Relaxed surfaces of CaOF (P-1)

Miller indices refer to the conventional cell with roughly a = 3.7 Å, b = 6.7 Å, c = 6.2 Å, alpha = 87.2°, beta = 95.0°, gamma = 84.7°. A slab's termination, or an adsorbate's site, needn't be the most stable one. Unless it was free, the lattice is the bulk crystal's, which may come from another functional.

A (001) slab (8 Ca, 8 F and 8 O atoms), relaxed in r2SCAN+rVV10:
24
Lattice="3.6713 0 0 -0.6348 6.7717 0 0 0 25.9648" pbc="T T F"
F 1.997 1.313 7.479
F -0.327 4.656 7.608
Ca 0.135 2.465 8.372
Ca 1.566 5.9 8.379
O 0.405 0.311 9.344
O 1.932 2.762 9.907
O 1.111 4.007 9.862
O 2.637 6.47 10.425
Ca 1.493 0.891 11.386
Ca 2.893 4.306 11.396
F 3.412 2.163 12.161
F 1.035 5.466 12.256
F 1.523 0.91 13.709
F 2.817 4.213 13.803
Ca 3.336 2.069 14.569
Ca 1.065 5.485 14.579
O 2.957 6.678 15.539
O 1.447 2.368 16.103
O 0.626 3.614 16.058
O 2.153 6.065 16.62
Ca 0.992 0.476 17.586
Ca 2.422 3.911 17.593
F 2.885 1.72 18.357
F 0.56 5.063 18.486

A (021) slab (16 Ca, 16 F and 16 O atoms), relaxed in r2SCAN+rVV10:
48
Lattice="3.6713 0 0 -1.5933 13.7564 0 0 0 26.0894" pbc="T T F"
F 1.029 4.516 7.648
F 2.199 11.314 7.608
O 1.109 1.666 7.84
O -0.695 7.978 7.867
Ca 2.881 3.228 8.279
Ca 0.357 10.095 8.344
Ca 1.085 6.616 8.63
Ca -1.453 13.455 8.687
O 1.896 1.232 9.043
O 2.226 8.66 8.967
F 2.822 5.367 9.444
F 0.374 12.204 9.356
F -0.267 2.988 10.529
F 0.573 9.924 10.668
O 0.642 7.131 10.946
O -1.206 13.388 11.031
Ca 2.429 8.638 11.336
Ca 1.482 1.741 11.363
Ca -0.322 5.107 11.68
Ca 0.584 12.019 11.692
O 3.265 0.375 12.034
O 1.465 6.622 12.08
F 1.529 3.831 12.353
F 2.341 10.762 12.483
F -0.742 8.401 13.606
F 1.663 1.575 13.737
O 0.133 12.541 14.009
O -0.073 5.031 14.055
Ca 3.514 0.299 14.409
Ca 1.015 7.144 14.398
Ca 1.71 3.665 14.727
Ca -0.83 10.525 14.753
O 2.805 5.774 15.058
O 0.957 12.031 15.143
F 1.025 9.239 15.422
F -0.212 2.418 15.56
F 0.37 0.04 16.646
F 1.225 6.959 16.733
O 1.296 4.175 17.046
O -0.628 10.503 17.122
Ca -0.619 5.708 17.403
Ca 0.513 12.547 17.459
Ca 1.242 9.068 17.745
Ca 0.311 2.178 17.81
O 2.083 3.741 18.249
O 2.294 11.185 18.223
F 2.163 0.89 18.441
F -0.601 7.849 18.482

A (11-1) slab (16 Ca, 16 F and 16 O atoms), relaxed in r2SCAN+rVV10:
48
Lattice="6.9797 0 0 -1.0047 7.3531 0 0 0 25.9915" pbc="T T F"
F 2.406 0.362 7.649
F 1.809 4.123 7.626
O 4.598 4.578 7.942
O 5.636 1.758 7.962
Ca 3.359 2.45 8.231
Ca 2.842 6.07 8.426
Ca -0.272 3.803 8.646
Ca 0.288 0.159 8.721
O 4.999 0.823 8.938
O 5.05 5.423 9.095
F 1.274 2.151 9.314
F 0.756 5.74 9.489
F 3.526 2.936 10.465
F 3.015 6.43 10.709
O 6.241 3.24 10.944
O 0.319 0.48 11.036
Ca 5.014 1.167 11.252
Ca 4.556 4.829 11.385
Ca 1.425 2.525 11.607
Ca 0.949 6.19 11.728
O 5.641 6.871 11.95
O -0.258 4.115 12.052
F 2.946 0.922 12.275
F 2.46 4.412 12.486
F 5.194 1.655 13.506
F 4.708 5.145 13.716
O 0.933 1.951 13.94
O 1.008 6.548 14.041
Ca 5.7 7.229 14.264
Ca 6.229 3.541 14.385
Ca 3.098 1.238 14.606
Ca 2.64 4.899 14.74
O 1.413 2.826 15.047
O 0.355 5.586 14.956
F 3.634 6.989 15.283
F 4.128 3.13 15.527
F 6.898 0.326 16.503
F 6.38 3.915 16.677
O 2.604 0.644 16.897
O 2.655 5.244 17.053
Ca 0.947 2.263 17.346
Ca 0.387 5.908 17.271
Ca 3.807 7.349 17.566
Ca 4.295 3.616 17.761
O 3.056 1.488 18.05
O 2.018 4.308 18.029
F 5.248 5.705 18.343
F 5.845 1.943 18.365

A (11-2) slab (20 Ca, 20 F and 20 O atoms), relaxed in r2SCAN+rVV10:
60
Lattice="7.4214 0 0 2.4471 8.9244 0 0 0 25.4423" pbc="T T F"
O 5.159 6.326 7.207
O 8.939 6.406 7.515
F 1.455 3.501 7.719
Ca 3.301 4.883 7.76
Ca 6.934 4.873 7.787
F 5.062 3.474 7.939
F 1.78 0.45 8.249
F 5.407 0.62 8.277
Ca 9.7 8.334 8.529
Ca 6.09 8.169 8.587
O 4.974 6.159 8.674
O 8.019 6.693 8.656
Ca 1.742 2.389 9.796
O 7.315 3.906 9.838
Ca 5.431 2.347 9.907
O 2.753 4.582 10.017
F 7.325 1.018 10.128
F 3.507 0.921 10.269
F 2.783 7.31 10.5
F 6.397 7.239 10.703
O 3.556 3.592 10.782
Ca 8.298 5.849 10.827
Ca 4.574 5.785 10.907
O 6.441 4.296 10.964
O 5.771 1.495 12.133
Ca 0.24 0.036 12.26
O 1.262 2.141 12.268
Ca 6.387 8.893 12.342
F 8.329 7.491 12.466
F 4.434 7.443 12.605
F 8.737 4.86 12.838
F 4.842 4.812 12.976
Ca 6.784 3.41 13.1
O 2.04 1.238 13.174
Ca 3.062 3.343 13.182
O 4.952 1.884 13.31
Ca 8.597 6.519 14.535
O 6.73 8.007 14.478
Ca 4.873 6.455 14.615
F 6.774 5.064 14.739
O 9.615 8.712 14.661
F 2.967 4.994 14.942
F 7.217 2.458 15.173
F 3.399 2.362 15.315
O 2.997 7.721 15.426
Ca 5.293 1.032 15.536
Ca 1.561 0.99 15.646
O 5.856 8.398 15.605
O 5.152 5.61 16.786
O 8.197 6.144 16.769
Ca 3.47 3.969 16.914
Ca 7.081 4.134 16.855
F 5.317 2.76 17.165
F 1.523 2.929 17.193
F 8.109 8.829 17.503
Ca 2.449 7.421 17.682
Ca 6.237 7.431 17.655
F 4.295 8.802 17.723
O 4.232 5.897 17.927
O 8.012 5.978 18.236
